Relaxed structures: Cmcm Pd3Te2(010) on P42/nmc ZrO2(100)

3 cells of Pd3Te2(010) on 5 of ZrO2(100), with [10-1] along [02-1]; the film is strained by +3.4% and −2.4% in the plane and −0.5% along its normal. The learned potential PET-MAD placed the film on the substrate, for up to three pairs of terminations. DFT then relaxed up to 6 Å on each side of the interface, with the rest of the substrate held and the rest of the film rigid, and the same atoms of each slab alone.

The interface (110 O, 36 Pd, 24 Te and 55 Zr atoms), relaxed in r2SCAN+rVV10:
225
Lattice="-7.1917 5.2012 0 -3.5958 -10.4024 0 0 0 44.8" pbc="T T F"
O -5.395 -6.974 6.94
O -8.991 -4.224 6.885
O -5.395 -4.224 6.885
O -1.799 -4.224 6.885
O -8.99 -1.773 6.94
O -5.395 -1.773 6.94
O -1.799 -1.773 6.94
O -5.395 0.977 6.885
O -1.799 0.977 6.885
O -5.395 3.429 6.94
Zr -3.596 -8.295 7.224
Zr -7.192 -3.094 7.224
Zr -3.596 -3.094 7.224
Zr -7.192 2.107 7.224
Zr -3.596 2.107 7.224
Zr -8.989 -5.644 8.489
Zr -5.393 -5.644 8.489
Zr -8.989 -0.442 8.489
Zr -5.393 -0.442 8.489
Zr -1.797 -0.442 8.489
O -3.594 -9.653 8.743
O -7.19 -4.452 8.743
O -3.594 -4.452 8.743
O -7.19 0.749 8.743
O -3.594 0.749 8.743
O -7.193 -7.013 8.777
O -3.597 -7.013 8.777
O -7.193 -1.812 8.777
O -3.597 -1.812 8.777
O -7.193 3.389 8.777
O -8.992 -6.217 10.553
O -5.396 -6.217 10.553
O -8.992 -1.016 10.553
O -5.396 -1.016 10.553
O -1.8 -1.016 10.553
O -5.393 -8.805 10.708
Zr -3.593 -7.856 10.711
O -8.989 -3.604 10.708
O -5.393 -3.604 10.708
O -1.797 -3.604 10.708
Zr -7.189 -2.655 10.711
Zr -3.593 -2.655 10.711
O -5.393 1.598 10.708
Zr -7.189 2.546 10.711
Zr -3.593 2.546 10.711
O -3.596 -9.361 12.395
O -7.192 -6.761 12.395
O -3.596 -6.761 12.395
Zr -8.99 -5.201 12.395
Zr -5.394 -5.201 12.395
Zr -1.798 -5.201 12.395
O -7.192 -4.16 12.395
O -3.596 -4.16 12.395
O -7.192 -1.56 12.395
O -3.596 -1.56 12.395
Zr -5.394 0 12.395
Zr -1.798 0 12.395
O -7.192 1.041 12.395
O -3.596 1.041 12.395
O -7.192 3.642 12.395
O -5.394 -8.843 14.193
Zr -3.596 -7.802 14.193
O -8.99 -6.242 14.193
O -5.394 -6.242 14.193
O -8.99 -3.642 14.193
O -5.394 -3.642 14.193
O -1.798 -3.642 14.193
Zr -7.192 -2.601 14.193
Zr -3.596 -2.601 14.193
O -8.99 -1.041 14.193
O -5.394 -1.041 14.193
O -1.798 -1.041 14.193
O -5.394 1.56 14.193
Zr -7.192 2.601 14.193
Zr -3.596 2.601 14.193
O -3.596 -9.361 15.991
O -7.192 -6.761 15.991
O -3.596 -6.761 15.991
Zr -8.99 -5.201 15.991
Zr -5.394 -5.201 15.991
Zr -1.798 -5.201 15.991
O -7.192 -4.16 15.991
O -3.596 -4.16 15.991
O -7.192 -1.56 15.991
O -3.596 -1.56 15.991
Zr -5.394 0 15.991
Zr -1.798 0 15.991
O -7.192 1.041 15.991
O -3.596 1.041 15.991
O -7.192 3.642 15.991
O -5.394 -8.843 17.789
Zr -3.596 -7.802 17.789
O -8.99 -6.242 17.789
O -5.394 -6.242 17.789
O -8.99 -3.642 17.789
O -5.394 -3.642 17.789
O -1.798 -3.642 17.789
Zr -7.192 -2.601 17.789
Zr -3.596 -2.601 17.789
O -8.99 -1.041 17.789
O -5.394 -1.041 17.789
O -1.798 -1.041 17.789
O -5.394 1.56 17.789
Zr -7.192 2.601 17.789
Zr -3.596 2.601 17.789
O -3.596 -9.361 19.587
O -7.192 -6.761 19.587
O -3.596 -6.761 19.587
Zr -8.99 -5.201 19.587
Zr -5.394 -5.201 19.587
Zr -1.798 -5.201 19.587
O -7.192 -4.16 19.587
O -3.596 -4.16 19.587
O -7.192 -1.56 19.587
O -3.596 -1.56 19.587
Zr -5.394 0 19.587
Zr -1.798 0 19.587
O -7.192 1.041 19.587
O -3.596 1.041 19.587
O -7.192 3.642 19.587
O -5.394 -8.821 21.304
Zr -3.593 -7.854 21.296
O -8.99 -3.612 21.296
O -5.397 -3.62 21.3
O -1.797 -3.615 21.301
Zr -3.603 -2.655 21.297
Zr -7.191 -2.649 21.294
O -5.389 1.59 21.31
Zr -7.189 2.549 21.302
Zr -3.593 2.558 21.303
O -8.989 -6.215 21.417
O -5.42 -6.228 21.409
O -8.981 -1.027 21.411
O -5.387 -1.016 21.405
O -1.784 -1.032 21.417
O -3.596 -9.538 23.211
O -7.218 -6.925 23.212
O -3.614 -6.901 23.176
O -7.21 -4.345 23.218
O -3.595 -4.346 23.196
O -7.15 -1.712 23.182
O -3.624 -1.72 23.184
O -7.189 0.848 23.204
O -3.571 0.848 23.228
O -7.156 3.48 23.209
Zr -8.99 -5.535 23.428
Zr -5.406 -5.543 23.417
Zr -8.986 -0.321 23.411
Zr -5.384 -0.329 23.427
Zr -1.792 -0.329 23.399
Zr -3.638 -8.153 24.77
Zr -3.573 -2.992 24.765
Zr -7.226 -2.948 24.772
Zr -7.159 2.201 24.789
Zr -3.578 2.208 24.814
O -5.397 -6.863 24.994
O -5.386 -4.144 25.019
O -1.795 -4.105 25.029
O -8.972 -1.643 24.951
O -5.388 -1.632 25.043
O -1.824 -1.626 24.966
O -5.39 1.094 25.021
O -9.003 -4.116 25.059
O -1.78 1.055 25.085
O -5.382 3.587 25.073
Pd -8.31 -6.236 27.236
Pd -2.337 -0.272 27.175
Pd -4.675 -4.488 27.282
Pd -9.557 -3.704 27.305
Pd -6.038 -2.041 27.273
Pd -1.086 -2.838 27.442
Te -3.552 -6.723 28.046
Te -7.149 0.156 28.103
Te -3.542 1.923 28.053
Te -7.12 -4.172 28.324
Te -3.549 -2.337 28.279
Te -7.128 4.537 28.254
Pd -4.685 -8.874 29.281
Pd -5.934 -6.373 29.302
Pd -2.41 -4.619 29.308
Pd -8.339 -1.961 29.314
Pd -4.757 -0.176 29.325
Pd -5.972 2.339 29.329
Pd -7.128 -4.139 30.946
Pd -3.522 -2.415 30.928
Pd -7.153 4.53 30.907
Te -2.676 0.188 31.343
Te -7.999 -6.742 31.355
Te -4.404 -5.011 31.356
Te -9.871 -3.287 31.358
Te -6.266 -1.544 31.375
Te -7.992 1.934 31.359
Pd -5.34 -7.62 31.807
Pd -8.93 -0.673 31.81
Pd -5.341 1.063 31.826
Pd -4.188 -9.817 33.404
Pd -6.496 -5.413 33.404
Pd -2.9 -3.68 33.404
Pd -7.784 -2.882 33.404
Pd -4.188 -1.148 33.404
Pd -6.496 3.255 33.404
Te -5.349 -7.619 34.467
Te -8.944 -0.684 34.467
Te -5.349 1.05 34.467
Te -8.939 -5.012 34.565
Te -5.343 -3.278 34.565
Te -1.747 -1.545 34.565
Pd -2.906 -8.051 35.656
Pd -7.795 -7.175 35.653
Pd -4.2 -5.441 35.653
Pd -6.502 -1.116 35.656
Pd -2.906 0.618 35.656
Pd -7.795 1.494 35.653
Pd -8.942 -5.012 37.203
Pd -5.346 -3.278 37.203
Pd -1.75 -1.545 37.203
Te -4.46 -9.338 37.721
Te -6.222 -5.89 37.718
Te -2.627 -4.156 37.718
Te -8.056 -2.403 37.721
Te -4.46 -0.669 37.721
Te -6.222 2.779 37.718
Pd -3.545 -6.745 37.951
Pd -7.141 0.19 37.951
Pd -3.545 1.924 37.951

The strained slab of Cmcm Pd3Te2(010) alone (36 Pd and 24 Te atoms), relaxed in r2SCAN+rVV10:
60
Lattice="-7.1917 5.2012 0 -3.5958 -10.4024 0 0 0 24" pbc="T T F"
Pd -8.332 -6.309 6.75
Pd -4.736 -4.575 6.753
Pd -9.559 -3.783 6.751
Pd -1.14 -2.841 6.752
Pd -5.964 -2.049 6.752
Pd -2.367 -0.315 6.752
Te -3.553 -6.78 7.329
Te -7.149 0.155 7.329
Te -3.553 1.889 7.329
Te -7.148 -4.179 7.542
Te -3.551 -2.445 7.542
Te -7.147 4.49 7.542
Pd -4.689 -8.888 8.639
Pd -6.011 -6.407 8.638
Pd -2.415 -4.673 8.638
Pd -8.285 -1.953 8.638
Pd -4.69 -0.219 8.638
Pd -6.012 2.262 8.638
Pd -7.147 -4.179 10.203
Pd -3.551 -2.445 10.203
Pd -7.147 4.49 10.203
Te -8.02 -6.774 10.639
Te -4.424 -5.04 10.639
Te -9.871 -3.318 10.639
Te -6.275 -1.584 10.638
Te -2.679 0.15 10.639
Te -8.02 1.894 10.639
Pd -5.351 -7.647 11.118
Pd -8.947 -0.713 11.118
Pd -5.351 1.022 11.118
Pd -4.193 -9.847 12.693
Pd -6.5 -5.443 12.693
Pd -2.905 -3.71 12.693
Pd -7.789 -2.912 12.693
Pd -4.193 -1.179 12.693
Pd -6.5 3.225 12.693
Te -5.353 -7.649 13.756
Te -8.949 -0.714 13.756
Te -5.353 1.02 13.756
Te -8.943 -5.042 13.854
Te -5.348 -3.309 13.854
Te -1.752 -1.575 13.854
Pd -2.911 -8.081 14.945
Pd -7.8 -7.205 14.942
Pd -4.204 -5.471 14.942
Pd -6.506 -1.146 14.945
Pd -2.91 0.587 14.945
Pd -7.8 1.464 14.942
Pd -8.947 -5.042 16.491
Pd -5.351 -3.309 16.491
Pd -1.755 -1.575 16.491
Te -4.464 -9.368 17.01
Te -6.227 -5.92 17.006
Te -2.631 -4.186 17.006
Te -8.06 -2.433 17.01
Te -4.464 -0.699 17.01
Te -6.227 2.749 17.006
Pd -3.55 -6.775 17.24
Pd -7.146 0.16 17.24
Pd -3.55 1.894 17.24

The interface (110 O, 36 Pd, 24 Te and 55 Zr atoms), relaxed in r2SCAN+rVV10:
225
Lattice="-7.1917 5.2012 0 -3.5958 -10.4024 0 0 0 44.8" pbc="T T F"
O -8.991 -4.224 6.85
O -5.395 -4.224 6.85
O -1.799 -4.224 6.85
O -5.395 0.977 6.85
O -1.799 0.977 6.85
O -5.395 -6.974 6.905
O -8.99 -1.773 6.905
O -5.395 -1.773 6.905
O -1.799 -1.773 6.905
O -5.395 3.429 6.905
Zr -3.596 -8.295 7.189
Zr -7.192 -3.094 7.189
Zr -3.596 -3.094 7.189
Zr -7.192 2.107 7.189
Zr -3.596 2.107 7.189
Zr -8.989 -5.644 8.455
Zr -5.393 -5.644 8.455
Zr -8.989 -0.442 8.455
Zr -5.393 -0.442 8.455
Zr -1.797 -0.442 8.455
O -3.594 -9.653 8.709
O -7.193 -7.013 8.742
O -3.597 -7.013 8.742
O -7.19 -4.452 8.709
O -3.594 -4.452 8.709
O -7.193 -1.812 8.742
O -3.597 -1.812 8.742
O -7.19 0.749 8.709
O -3.594 0.749 8.709
O -7.193 3.389 8.742
O -8.992 -6.217 10.519
O -5.396 -6.217 10.519
O -8.992 -1.016 10.519
O -5.396 -1.016 10.519
O -1.8 -1.016 10.519
O -5.393 -8.805 10.673
Zr -3.593 -7.856 10.676
O -8.989 -3.604 10.673
O -5.393 -3.604 10.673
O -1.797 -3.604 10.673
Zr -7.189 -2.655 10.676
Zr -3.593 -2.655 10.676
O -5.393 1.598 10.673
Zr -7.189 2.546 10.676
Zr -3.593 2.546 10.676
O -3.596 -9.361 12.361
O -7.192 -6.761 12.361
O -3.596 -6.761 12.361
Zr -8.99 -5.201 12.361
Zr -5.394 -5.201 12.361
Zr -1.798 -5.201 12.361
O -7.192 -4.16 12.361
O -3.596 -4.16 12.361
O -7.192 -1.56 12.361
O -3.596 -1.56 12.361
Zr -5.394 0 12.361
Zr -1.798 0 12.361
O -7.192 1.041 12.361
O -3.596 1.041 12.361
O -7.192 3.642 12.361
O -5.394 -8.843 14.159
Zr -3.596 -7.802 14.159
O -8.99 -6.242 14.159
O -5.394 -6.242 14.159
O -8.99 -3.642 14.159
O -5.394 -3.642 14.159
O -1.798 -3.642 14.159
Zr -7.192 -2.601 14.159
Zr -3.596 -2.601 14.159
O -8.99 -1.041 14.159
O -5.394 -1.041 14.159
O -1.798 -1.041 14.159
O -5.394 1.56 14.159
Zr -7.192 2.601 14.159
Zr -3.596 2.601 14.159
O -3.596 -9.361 15.957
O -7.192 -6.761 15.957
O -3.596 -6.761 15.957
Zr -8.99 -5.201 15.957
Zr -5.394 -5.201 15.957
Zr -1.798 -5.201 15.957
O -7.192 -4.16 15.957
O -3.596 -4.16 15.957
O -7.192 -1.56 15.957
O -3.596 -1.56 15.957
Zr -5.394 0 15.957
Zr -1.798 0 15.957
O -7.192 1.041 15.957
O -3.596 1.041 15.957
O -7.192 3.642 15.957
O -5.394 -8.843 17.755
Zr -3.596 -7.802 17.755
O -8.99 -6.242 17.755
O -5.394 -6.242 17.755
O -8.99 -3.642 17.755
O -5.394 -3.642 17.755
O -1.798 -3.642 17.755
Zr -7.192 -2.601 17.755
Zr -3.596 -2.601 17.755
O -8.99 -1.041 17.755
O -5.394 -1.041 17.755
O -1.798 -1.041 17.755
O -5.394 1.56 17.755
Zr -7.192 2.601 17.755
Zr -3.596 2.601 17.755
O -3.596 -9.361 19.552
O -7.192 -6.761 19.552
O -3.596 -6.761 19.552
Zr -8.99 -5.201 19.552
Zr -5.394 -5.201 19.552
Zr -1.798 -5.201 19.552
O -7.192 -4.16 19.552
O -3.596 -4.16 19.552
O -7.192 -1.56 19.552
O -3.596 -1.56 19.552
Zr -5.394 0 19.552
Zr -1.798 0 19.552
O -7.192 1.041 19.552
O -3.596 1.041 19.552
O -7.192 3.642 19.552
O -8.989 -3.598 21.241
O -5.396 -8.818 21.277
Zr -3.595 -7.85 21.27
O -5.387 -3.625 21.289
O -1.797 -3.61 21.261
Zr -7.185 -2.655 21.261
Zr -3.597 -2.648 21.262
O -5.398 1.584 21.307
Zr -7.193 2.561 21.27
Zr -3.596 2.567 21.279
O -8.964 -6.209 21.386
O -5.418 -6.219 21.38
O -9.022 -1.016 21.389
O -5.403 -1.025 21.352
O -1.767 -1.029 21.374
O -3.563 -9.521 23.144
O -7.188 -1.682 23.122
O -3.622 -1.674 23.123
O -7.185 -6.893 23.196
O -3.648 -6.896 23.166
O -7.206 -4.31 23.165
O -3.575 -4.306 23.197
O -7.252 0.891 23.199
O -3.577 0.879 23.157
O -7.131 3.505 23.168
Zr -5.4 -0.29 23.346
Zr -1.787 -0.276 23.342
Zr -8.984 -5.504 23.408
Zr -5.397 -5.482 23.382
Zr -9 -0.301 23.363
Zr -7.188 -2.911 24.731
Zr -3.627 -2.892 24.741
Zr -3.577 -8.149 24.75
Zr -3.586 2.226 24.759
Zr -7.206 2.264 24.76
O -8.965 -1.592 24.919
O -5.412 -1.58 24.926
O -1.814 -1.595 24.892
O -5.385 1.139 24.915
O -1.761 1.161 24.935
O -9.003 -4.073 24.98
O -5.413 -4.062 24.967
O -5.387 -6.726 25.059
O -1.817 -4.075 25.103
O -5.396 3.607 25.068
Pd -5.454 -5.801 27.185
Pd -1.761 -3.98 27.308
Pd -5.481 3.096 27.279
Te -7.949 -4.709 27.744
Te -2.823 -6.634 27.757
Te -4.373 -2.997 27.83
Te -0.871 -1.241 27.817
Te -6.37 0.329 27.787
Te -2.858 2.058 27.851
Pd -3.592 -9.129 28.21
Pd -7.24 -2.2 28.159
Pd -3.622 -0.472 28.272
Pd -5.992 -4.442 29.615
Pd -4.775 -6.954 29.704
Pd -2.363 -2.638 29.717
Pd -8.308 -0.026 29.736
Pd -4.885 1.747 29.677
Pd -6.053 4.335 29.733
Te -3.608 -9.093 30.901
Te -7.218 -6.51 30.941
Te -3.577 -4.8 30.945
Te -7.169 -2.262 30.864
Te -3.625 -0.426 30.915
Te -7.209 2.158 30.967
Pd -8.433 -4.351 32.047
Pd -4.777 -2.6 32.024
Pd -9.539 -1.752 32.026
Pd -1.219 -0.86 32.023
Pd -6.05 -0.06 32.019
Pd -2.401 1.719 32.026
Pd -7.199 -6.514 33.618
Pd -3.604 -4.781 33.618
Pd -7.199 2.154 33.618
Te -4.504 -7.368 34.078
Te -9.889 -5.668 34.08
Te -6.293 -3.935 34.08
Te -2.697 -2.201 34.08
Te -8.1 -0.433 34.078
Te -4.504 1.301 34.078
Pd -8.996 -3.047 34.511
Pd -5.4 -1.314 34.511
Pd -1.804 0.42 34.511
Pd -6.546 -7.752 36.069
Pd -2.951 -6.018 36.069
Pd -7.868 -5.284 36.071
Pd -4.272 -3.55 36.071
Pd -0.677 -1.817 36.071
Pd -6.546 0.917 36.069
Te -8.996 -3.048 37.179
Te -5.4 -1.315 37.179
Te -1.804 0.419 37.179
Te -5.409 -5.655 37.418
Te -1.813 -3.922 37.418
Te -5.409 3.013 37.418
Pd -4.217 -7.859 37.964
Pd -10.178 -5.175 37.963
Pd -6.582 -3.441 37.963
Pd -2.987 -1.707 37.963
Pd -7.813 -0.924 37.964
Pd -4.217 0.809 37.964

The strained slab of Cmcm Pd3Te2(010) alone (36 Pd and 24 Te atoms), relaxed in r2SCAN+rVV10:
60
Lattice="-7.1917 5.2012 0 -3.5958 -10.4024 0 0 0 24" pbc="T T F"
Te -3.087 -6.833 6.693
Te -6.653 0.125 6.712
Te -3.061 1.889 6.714
Te -8.116 -4.955 6.767
Te -4.504 -3.277 6.754
Te -0.907 -1.489 6.781
Pd -5.725 -6.022 6.875
Pd -2.129 -4.363 6.889
Pd -5.722 2.609 6.883
Pd -4.262 -9.39 7.591
Pd -7.884 -2.456 7.601
Pd -4.284 -0.776 7.599
Pd -9.403 -5.944 8.863
Pd -5.809 -4.196 8.876
Pd -2.201 -2.498 8.859
Pd -4.354 -6.938 9.063
Pd -7.916 -0.001 9.072
Pd -4.342 1.706 9.062
Te -3.604 -9.2 10.145
Te -3.595 -0.553 10.139
Te -7.022 -6.391 10.157
Te -3.424 -4.651 10.159
Te -7.2 -2.265 10.15
Te -7.009 2.29 10.164
Pd -5.977 -8.655 11.278
Pd -8.444 -4.361 11.319
Pd -4.851 -2.628 11.326
Pd -9.571 -1.716 11.277
Pd -1.25 -0.891 11.324
Pd -5.958 0.026 11.279
Pd -7.194 -6.501 12.859
Pd -3.598 -4.767 12.859
Pd -7.194 2.167 12.859
Te -4.499 -7.355 13.319
Te -9.884 -5.655 13.321
Te -6.288 -3.921 13.321
Te -2.692 -2.187 13.321
Te -8.095 -0.42 13.319
Te -4.499 1.314 13.319
Pd -8.991 -3.034 13.752
Pd -5.395 -1.3 13.752
Pd -1.799 0.433 13.752
Pd -6.541 -7.739 15.31
Pd -2.945 -6.005 15.31
Pd -7.863 -5.271 15.312
Pd -4.267 -3.537 15.312
Pd -0.671 -1.803 15.312
Pd -6.541 0.93 15.31
Te -8.991 -3.035 16.42
Te -5.395 -1.301 16.42
Te -1.799 0.432 16.42
Te -5.404 -5.642 16.659
Te -1.808 -3.908 16.659
Te -5.404 3.027 16.659
Pd -4.212 -7.846 17.205
Pd -10.173 -5.161 17.203
Pd -6.577 -3.428 17.203
Pd -2.981 -1.694 17.203
Pd -7.808 -0.911 17.205
Pd -4.212 0.823 17.205

The interface (110 O, 36 Pd, 24 Te and 55 Zr atoms), relaxed in r2SCAN+rVV10:
225
Lattice="-7.1917 5.2012 0 -3.5958 -10.4024 0 0 0 48" pbc="T T F"
O -5.395 -6.974 7.322
O -8.991 -4.224 7.267
O -5.395 -4.224 7.267
O -1.799 -4.224 7.267
O -8.99 -1.773 7.322
O -5.395 -1.773 7.322
O -1.799 -1.773 7.322
O -5.395 0.977 7.267
O -1.799 0.977 7.267
O -5.395 3.429 7.322
Zr -3.596 -8.295 7.606
Zr -7.192 -3.094 7.606
Zr -3.596 -3.094 7.606
Zr -7.192 2.107 7.606
Zr -3.596 2.107 7.606
Zr -8.989 -5.644 8.871
Zr -5.393 -5.644 8.871
Zr -8.989 -0.442 8.871
Zr -5.393 -0.442 8.871
Zr -1.797 -0.442 8.871
O -3.594 -9.653 9.125
O -7.19 -4.452 9.125
O -3.594 -4.452 9.125
O -7.19 0.749 9.125
O -3.594 0.749 9.125
O -7.193 -7.013 9.159
O -3.597 -7.013 9.159
O -7.193 -1.812 9.159
O -3.597 -1.812 9.159
O -7.193 3.389 9.159
O -8.992 -6.217 10.935
O -5.396 -6.217 10.935
O -8.992 -1.016 10.935
O -5.396 -1.016 10.935
O -1.8 -1.016 10.935
O -5.393 -8.805 11.09
Zr -3.593 -7.856 11.093
O -8.989 -3.604 11.09
O -5.393 -3.604 11.09
O -1.797 -3.604 11.09
Zr -7.189 -2.655 11.093
Zr -3.593 -2.655 11.093
O -5.393 1.598 11.09
Zr -7.189 2.546 11.093
Zr -3.593 2.546 11.093
O -3.596 -9.361 12.777
O -7.192 -6.761 12.777
O -3.596 -6.761 12.777
Zr -8.99 -5.201 12.777
Zr -5.394 -5.201 12.777
Zr -1.798 -5.201 12.777
O -7.192 -4.16 12.777
O -3.596 -4.16 12.777
O -7.192 -1.56 12.777
O -3.596 -1.56 12.777
Zr -5.394 0 12.777
Zr -1.798 0 12.777
O -7.192 1.041 12.777
O -3.596 1.041 12.777
O -7.192 3.642 12.777
O -5.394 -8.843 14.575
Zr -3.596 -7.802 14.575
O -8.99 -6.242 14.575
O -5.394 -6.242 14.575
O -8.99 -3.642 14.575
O -5.394 -3.642 14.575
O -1.798 -3.642 14.575
Zr -7.192 -2.601 14.575
Zr -3.596 -2.601 14.575
O -8.99 -1.041 14.575
O -5.394 -1.041 14.575
O -1.798 -1.041 14.575
O -5.394 1.56 14.575
Zr -7.192 2.601 14.575
Zr -3.596 2.601 14.575
O -3.596 -9.361 16.373
O -7.192 -6.761 16.373
O -3.596 -6.761 16.373
Zr -8.99 -5.201 16.373
Zr -5.394 -5.201 16.373
Zr -1.798 -5.201 16.373
O -7.192 -4.16 16.373
O -3.596 -4.16 16.373
O -7.192 -1.56 16.373
O -3.596 -1.56 16.373
Zr -5.394 0 16.373
Zr -1.798 0 16.373
O -7.192 1.041 16.373
O -3.596 1.041 16.373
O -7.192 3.642 16.373
O -5.394 -8.843 18.171
Zr -3.596 -7.802 18.171
O -8.99 -6.242 18.171
O -5.394 -6.242 18.171
O -8.99 -3.642 18.171
O -5.394 -3.642 18.171
O -1.798 -3.642 18.171
Zr -7.192 -2.601 18.171
Zr -3.596 -2.601 18.171
O -8.99 -1.041 18.171
O -5.394 -1.041 18.171
O -1.798 -1.041 18.171
O -5.394 1.56 18.171
Zr -7.192 2.601 18.171
Zr -3.596 2.601 18.171
O -3.596 -9.361 19.969
O -7.192 -6.761 19.969
O -3.596 -6.761 19.969
Zr -8.99 -5.201 19.969
Zr -5.394 -5.201 19.969
Zr -1.798 -5.201 19.969
O -7.192 -4.16 19.969
O -3.596 -4.16 19.969
O -7.192 -1.56 19.969
O -3.596 -1.56 19.969
Zr -5.394 0 19.969
Zr -1.798 0 19.969
O -7.192 1.041 19.969
O -3.596 1.041 19.969
O -7.192 3.642 19.969
O -5.396 -8.812 21.674
Zr -3.597 -7.856 21.666
O -8.99 -3.609 21.672
O -5.391 -3.608 21.669
O -1.797 -3.611 21.669
Zr -7.192 -2.653 21.672
Zr -3.594 -2.653 21.667
O -5.395 1.59 21.67
Zr -7.191 2.549 21.667
Zr -3.597 2.549 21.666
O -8.996 -6.223 21.804
O -5.403 -6.222 21.803
O -8.979 -1.021 21.809
O -5.392 -1.02 21.81
O -1.798 -1.02 21.804
O -3.601 -9.602 23.601
O -7.204 -6.964 23.582
O -3.605 -6.945 23.569
O -7.183 -4.407 23.586
O -3.59 -4.389 23.604
O -7.181 -1.76 23.598
O -3.583 -1.762 23.584
O -7.193 0.81 23.604
O -3.61 0.808 23.609
O -7.198 3.439 23.588
Zr -8.989 -5.596 23.847
Zr -5.395 -5.593 23.842
Zr -8.992 -0.387 23.845
Zr -5.394 -0.387 23.844
Zr -1.801 -0.394 23.846
Zr -3.603 -8.234 25.13
Zr -7.182 -3.059 25.143
Zr -3.589 -3.043 25.144
Zr -7.196 2.161 25.145
Zr -3.607 2.17 25.146
O -5.412 -6.926 25.393
O -8.966 -4.181 25.427
O -5.387 -4.178 25.45
O -9.02 -1.717 25.39
O -5.351 -1.705 25.41
O -1.793 -1.712 25.423
O -1.821 1.011 25.441
O -5.399 3.482 25.414
O -1.792 -4.182 25.47
O -5.415 1.014 25.471
Te -3.609 -0.203 27.999
Te -3.627 -8.856 28.15
Te -7.26 -1.854 28.085
Pd -6.031 0.221 29.247
Pd -6.106 -8.485 29.265
Pd -2.497 -6.726 29.306
Pd -8.36 -3.998 29.296
Pd -4.798 -2.277 29.254
Pd -1.214 -0.569 29.269
Pd -7.238 2.42 30.739
Pd -7.247 -6.25 30.758
Pd -3.64 -4.502 30.752
Te -4.632 -7.028 31.037
Te -6.252 -3.716 31.017
Te -2.671 -1.982 31.018
Te -4.614 1.624 31.019
Te -9.855 -5.463 31.079
Te -8.203 -0.09 31.076
Pd -9.058 -2.78 31.71
Pd -5.479 -1.047 31.688
Pd -1.832 0.69 31.693
Pd -6.583 -7.493 33.295
Pd -2.986 -5.756 33.272
Pd -7.845 -4.969 33.278
Pd -4.244 -3.228 33.292
Pd -0.647 -1.496 33.273
Pd -6.586 1.175 33.278
Te -9.014 -2.763 34.283
Te -5.419 -1.029 34.283
Te -1.823 0.704 34.283
Te -5.419 -5.364 34.441
Te -1.823 -3.63 34.441
Te -5.419 3.305 34.441
Pd -4.246 -7.555 35.446
Pd -10.184 -4.903 35.447
Pd -6.588 -3.17 35.447
Pd -2.992 -1.436 35.447
Pd -7.842 -0.62 35.446
Pd -4.246 1.114 35.446
Pd -5.438 -5.372 37.019
Pd -1.843 -3.639 37.019
Pd -5.438 3.296 37.019
Te -6.283 -8.045 37.683
Te -2.688 -6.311 37.683
Te -8.191 -4.442 37.683
Te -4.596 -2.708 37.683
Te -1 -0.974 37.683
Te -6.283 0.624 37.683
Pd -3.644 -8.843 37.924
Pd -7.24 -1.908 37.924
Pd -3.644 -0.174 37.924
Pd -4.79 -6.585 39.405
Pd -9.684 -5.894 39.406
Pd -6.088 -4.16 39.406
Pd -2.492 -2.426 39.406
Pd -8.386 0.35 39.405
Pd -4.79 2.083 39.405
Te -7.236 -6.24 40.706
Te -3.64 -4.506 40.706
Te -7.235 2.429 40.706

The strained slab of Cmcm Pd3Te2(010) alone (36 Pd and 24 Te atoms), relaxed in r2SCAN+rVV10:
60
Lattice="-7.1917 5.2012 0 -3.5958 -10.4024 0 0 0 25.92" pbc="T T F"
Te -3.848 -8.942 6.635
Te -7.446 -2.002 6.633
Te -3.847 -0.277 6.636
Pd -2.709 -6.848 7.886
Pd -8.586 -4.094 7.889
Pd -4.999 -2.361 7.896
Pd -1.397 -0.622 7.903
Pd -6.304 0.089 7.888
Pd -2.712 1.819 7.888
Pd -7.511 -6.374 9.364
Pd -3.921 -4.642 9.364
Pd -7.517 2.299 9.367
Te -4.856 -7.157 9.633
Te -10.1 -5.569 9.618
Te -6.514 -3.839 9.62
Te -2.919 -2.106 9.618
Te -8.452 -0.22 9.637
Te -4.859 1.516 9.638
Pd -9.379 -2.923 10.319
Pd -5.799 -1.192 10.324
Pd -2.25 0.528 10.329
Pd -6.583 -7.492 11.885
Pd -2.995 -5.759 11.889
Pd -7.857 -4.962 11.892
Pd -4.259 -3.225 11.886
Pd -0.663 -1.487 11.886
Pd -6.592 1.177 11.888
Te -9.046 -2.77 12.888
Te -5.45 -1.036 12.888
Te -1.854 0.698 12.888
Te -5.45 -5.37 13.047
Te -1.855 -3.636 13.047
Te -5.45 3.298 13.047
Pd -4.277 -7.561 14.052
Pd -10.215 -4.91 14.052
Pd -6.619 -3.176 14.052
Pd -3.023 -1.442 14.052
Pd -7.873 -0.626 14.052
Pd -4.277 1.107 14.052
Pd -5.47 -5.379 15.624
Pd -1.874 -3.645 15.624
Pd -5.47 3.29 15.624
Te -6.315 -8.051 16.289
Te -2.719 -6.318 16.289
Te -8.223 -4.448 16.289
Te -4.627 -2.715 16.289
Te -1.031 -0.981 16.289
Te -6.315 0.617 16.289
Pd -3.676 -8.849 16.53
Pd -7.271 -1.914 16.53
Pd -3.676 -0.181 16.53
Pd -4.822 -6.592 18.01
Pd -9.715 -5.9 18.012
Pd -6.119 -4.166 18.012
Pd -2.523 -2.433 18.012
Pd -8.418 0.343 18.01
Pd -4.822 2.077 18.01
Te -7.267 -6.246 19.311
Te -3.671 -4.513 19.311
Te -7.267 2.422 19.311
